Relaxed structures from a DFT study of Sn on Ge's site next to interstitial H in Ge (Fd-3m); at the measured lattice

They can include metastable forms, forms that only their symmetry keeps from distorting, and reference structures, such as a clean host or a free molecule. Many lattices were held, and may come from another functional. Learned potentials proposed many of the starting structures, and made any amorphous part.

A supercell with the defect (215 Ge, 1 H and 1 Sn atoms, charge -1), relaxed in r2SCAN:
217
Lattice="-16.9712 0.0001 0 -0.0001 16.9732 0 0 0 -16.9735" pbc="T T T"
Ge -16.254 0.703 -16.295
Ge -10.588 0.694 -16.268
Ge -4.952 0.7 -16.268
Ge -13.411 3.511 -16.291
Ge -7.779 3.535 -16.267
Ge -2.126 3.546 -16.295
Ge -16.289 6.389 -16.291
Ge -10.617 6.36 -16.262
Ge -4.945 6.363 -16.264
Ge -13.44 9.183 -16.262
Ge -7.782 9.191 -16.265
Ge -2.135 9.213 -16.268
Ge -16.265 12.022 -16.267
Ge -10.61 12.019 -16.265
Ge -4.959 12.026 -16.268
Ge -7.775 14.843 -16.268
Ge -2.129 14.849 -16.268
Ge -13.438 14.856 -16.264
Ge -11.999 2.112 -14.878
Ge -6.362 2.121 -14.856
Ge -0.77 2.059 -14.922
Ge -9.193 4.951 -14.852
Ge -6.363 7.78 -14.854
Ge -0.717 7.802 -14.878
Ge -14.849 10.608 -14.852
Ge -9.188 10.613 -14.851
Ge -3.547 10.62 -14.852
Ge -12.021 13.439 -14.854
Ge -6.375 13.426 -14.851
Ge -0.707 13.439 -14.856
Ge -3.56 16.242 -14.85
Ge -9.181 16.255 -14.852
Ge -3.529 4.948 -14.85
Ge -12.013 7.787 -14.839
Ge -14.852 16.273 -14.85
Sn -15.026 4.774 -14.675
Ge -2.154 0.675 -13.451
Ge -13.407 0.703 -13.447
Ge -7.777 0.705 -13.436
Ge -10.614 3.537 -13.439
Ge -4.952 3.533 -13.434
Ge -13.411 6.389 -13.412
Ge -7.779 6.366 -13.436
Ge -2.126 6.394 -13.447
Ge -16.263 9.187 -13.439
Ge -10.598 9.203 -13.439
Ge -4.96 9.201 -13.435
Ge -13.435 12.022 -13.436
Ge -7.782 12.019 -13.435
Ge -2.124 12.024 -13.436
Ge -16.267 14.849 -13.434
Ge -10.6 14.841 -13.435
Ge -4.967 14.834 -13.44
Ge -16.649 3.152 -13.053
H -0.634 2.194 -12.096
Ge -14.779 2.059 -11.96
Ge -9.193 2.126 -12.027
Ge -3.531 2.124 -12.025
Ge -11.999 4.976 -12.013
Ge -6.362 4.955 -12.023
Ge -0.77 5.021 -11.96
Ge -14.824 7.802 -12.013
Ge -9.188 7.787 -12.022
Ge -3.544 7.79 -12.025
Ge -12.013 10.613 -12.022
Ge -6.366 10.615 -12.021
Ge -0.703 10.609 -12.027
Ge -14.846 13.439 -12.023
Ge -9.186 13.435 -12.021
Ge -3.537 13.44 -12.023
Ge -12.011 16.257 -12.025
Ge -6.362 16.264 -12.023
Ge -0.705 16.27 -12.025
Ge -16.251 0.676 -10.577
Ge -10.606 0.707 -10.609
Ge -4.95 0.712 -10.613
Ge -13.407 3.546 -10.604
Ge -7.777 3.535 -10.606
Ge -2.153 3.55 -10.576
Ge -16.254 6.394 -10.604
Ge -10.588 6.367 -10.595
Ge -4.952 6.367 -10.601
Ge -13.434 9.213 -10.595
Ge -7.778 9.198 -10.606
Ge -2.121 9.195 -10.609
Ge -16.265 12.025 -10.606
Ge -10.603 12.023 -10.606
Ge -4.95 12.023 -10.607
Ge -13.434 14.849 -10.601
Ge -7.778 14.852 -10.607
Ge -2.117 14.851 -10.613
Ge -12.011 2.124 -9.185
Ge -6.362 2.122 -9.192
Ge -0.705 2.124 -9.198
Ge -14.852 4.948 -9.201
Ge -3.56 4.949 -9.17
Ge -9.18 4.951 -9.183
Ge -12.018 7.783 -9.194
Ge -6.366 7.784 -9.194
Ge -0.705 7.79 -9.185
Ge -14.849 10.62 -9.183
Ge -9.192 10.61 -9.192
Ge -3.535 10.609 -9.194
Ge -12.017 13.436 -9.194
Ge -6.361 13.44 -9.194
Ge -0.707 13.44 -9.192
Ge -14.851 16.242 -9.17
Ge -9.192 16.267 -9.194
Ge -3.528 16.273 -9.201
Ge -13.434 0.7 -7.777
Ge -7.778 0.706 -7.78
Ge -2.116 0.712 -7.779
Ge -16.267 3.533 -7.777
Ge -10.6 3.534 -7.77
Ge -4.967 3.539 -7.762
Ge -13.438 6.363 -7.784
Ge -7.775 6.367 -7.771
Ge -2.129 6.367 -7.777
Ge -16.266 9.201 -7.77
Ge -10.607 9.194 -7.775
Ge -4.951 9.194 -7.779
Ge -13.434 12.026 -7.771
Ge -7.778 12.024 -7.779
Ge -2.123 12.023 -7.78
Ge -16.261 14.835 -7.763
Ge -10.607 14.851 -7.779
Ge -4.945 14.856 -7.784
Ge -14.845 2.122 -6.367
Ge -9.186 2.12 -6.363
Ge -3.537 2.122 -6.367
Ge -12.021 4.953 -6.366
Ge -6.375 4.95 -6.354
Ge -0.707 4.955 -6.367
Ge -14.848 7.78 -6.366
Ge -9.194 7.78 -6.363
Ge -3.536 7.784 -6.363
Ge -12.021 10.607 -6.363
Ge -6.364 10.609 -6.365
Ge -0.709 10.615 -6.363
Ge -14.85 13.426 -6.354
Ge -9.192 13.437 -6.365
Ge -3.535 13.44 -6.368
Ge -12.017 16.266 -6.363
Ge -6.361 16.266 -6.368
Ge -0.707 16.264 -6.367
Ge -16.265 0.705 -4.952
Ge -10.603 0.704 -4.951
Ge -4.95 0.706 -4.951
Ge -2.123 3.535 -4.952
Ge -4.959 6.366 -4.954
Ge -2.124 9.198 -4.951
Ge -4.951 12.024 -4.951
Ge -13.434 14.843 -4.954
Ge -7.778 14.851 -4.951
Ge -2.123 14.852 -4.951
Ge -13.434 3.535 -4.95
Ge -7.782 3.534 -4.947
Ge -16.265 6.366 -4.95
Ge -10.61 6.364 -4.947
Ge -13.436 9.191 -4.947
Ge -7.781 9.193 -4.948
Ge -16.267 12.019 -4.947
Ge -10.608 12.02 -4.948
Ge -12.013 2.121 -3.541
Ge -6.366 2.12 -3.543
Ge -0.703 2.126 -3.536
Ge -9.188 4.95 -3.541
Ge -14.849 4.951 -3.536
Ge -3.547 4.951 -3.548
Ge -12.026 7.775 -3.531
Ge -6.366 7.78 -3.535
Ge -0.707 7.787 -3.541
Ge -14.851 10.613 -3.541
Ge -9.195 10.606 -3.534
Ge -3.537 10.61 -3.537
Ge -12.021 13.435 -3.535
Ge -6.364 13.437 -3.537
Ge -0.709 13.435 -3.543
Ge -14.849 16.255 -3.548
Ge -9.192 16.265 -3.537
Ge -3.535 16.267 -3.537
Ge -13.433 0.694 -2.141
Ge -7.778 0.704 -2.126
Ge -2.121 0.707 -2.123
Ge -16.263 3.537 -2.115
Ge -10.598 3.538 -2.131
Ge -4.96 3.534 -2.128
Ge -13.44 6.36 -2.111
Ge -7.782 6.364 -2.119
Ge -2.135 6.367 -2.141
Ge -16.262 9.203 -2.131
Ge -10.611 9.19 -2.117
Ge -4.954 9.194 -2.122
Ge -13.436 12.019 -2.119
Ge -7.781 12.02 -2.121
Ge -2.124 12.023 -2.126
Ge -16.267 14.842 -2.128
Ge -10.607 14.847 -2.121
Ge -4.951 14.851 -2.122
Ge -14.824 2.112 -0.73
Ge -9.188 2.121 -0.715
Ge -3.544 2.124 -0.717
Ge -12.013 4.938 -0.715
Ge -6.363 4.953 -0.708
Ge -0.717 4.976 -0.73
Ge -14.862 7.787 -0.715
Ge -9.198 7.775 -0.703
Ge -3.535 7.783 -0.711
Ge -12.026 10.603 -0.703
Ge -6.366 10.607 -0.708
Ge -0.707 10.613 -0.715
Ge -14.848 13.439 -0.708
Ge -9.194 13.435 -0.708
Ge -3.536 13.435 -0.711
Ge -12.018 16.266 -0.711
Ge -6.366 16.266 -0.711
Ge -0.705 16.257 -0.717
